Relaxed surfaces of V2O5 (C2/m)

Miller indices refer to the conventional cell with roughly a = 15.3 Å, b = 3.6 Å, c = 10.1 Å, beta = 110.0°. A slab's termination, or an adsorbate's site, needn't be the most stable one. Unless it was free, the lattice is the bulk crystal's, which may come from another functional.

A (201) slab (45 O and 18 V atoms), relaxed in r2SCAN:
63
Lattice="3.5649 0 0 -1.7824 14.7591 0 0 0 29.4108" pbc="T T F"
O 0 0.397 6.978
O 0 13.551 8.067
V 1.782 14.11 8.141
O 1.782 5.407 8.306
O 1.782 12.035 8.277
O 0 9.951 8.63
V 0 11.727 8.837
O 1.782 2.643 9.222
O 1.782 8.05 9.396
O 0 0.158 9.702
V 1.782 6.096 9.703
V 0 8.576 9.758
O 0 6.581 9.987
O 0 11.992 10.376
V 1.782 2.88 10.762
O 1.782 4.721 10.921
O 0 9.191 11.185
O 0 2.664 11.27
V 0 0.404 11.47
O 1.782 0.967 11.469
O 1.782 13.729 12.126
O 1.782 6.942 12.253
O 0 4.954 12.976
V 1.782 5.539 12.969
O 1.782 3.256 13.171
O 0 11.351 13.341
O 0 1.178 13.499
V 0 3.036 13.664
O 0 8.559 14.205
O 0 14.018 14.391
O 1.782 5.909 14.705
V 0 12.045 14.728
V 1.782 14.532 14.683
O 1.782 12.558 15.02
O 0 3.259 15.205
V 0 8.782 15.747
O 0 10.64 15.912
O 0 0.467 16.07
O 1.782 8.561 16.24
V 1.782 6.279 16.442
O 0 6.863 16.434
O 1.782 4.875 17.157
O 0 12.847 17.285
O 1.782 10.85 17.942
V 0 11.413 17.941
O 0 9.153 18.141
O 0 2.627 18.225
O 1.782 7.096 18.49
V 1.782 8.938 18.649
O 1.782 14.584 19.035
O 0 5.237 19.423
V 0 3.242 19.653
V 1.782 5.722 19.708
O 0 11.659 19.709
O 1.782 3.767 20.014
O 1.782 9.175 20.189
V 0 0.09 20.573
O 0 1.867 20.781
O 1.782 6.41 21.105
O 0 14.541 21.134
V 0 12.466 21.27
O 1.782 13.026 21.343
O 0 11.421 22.432
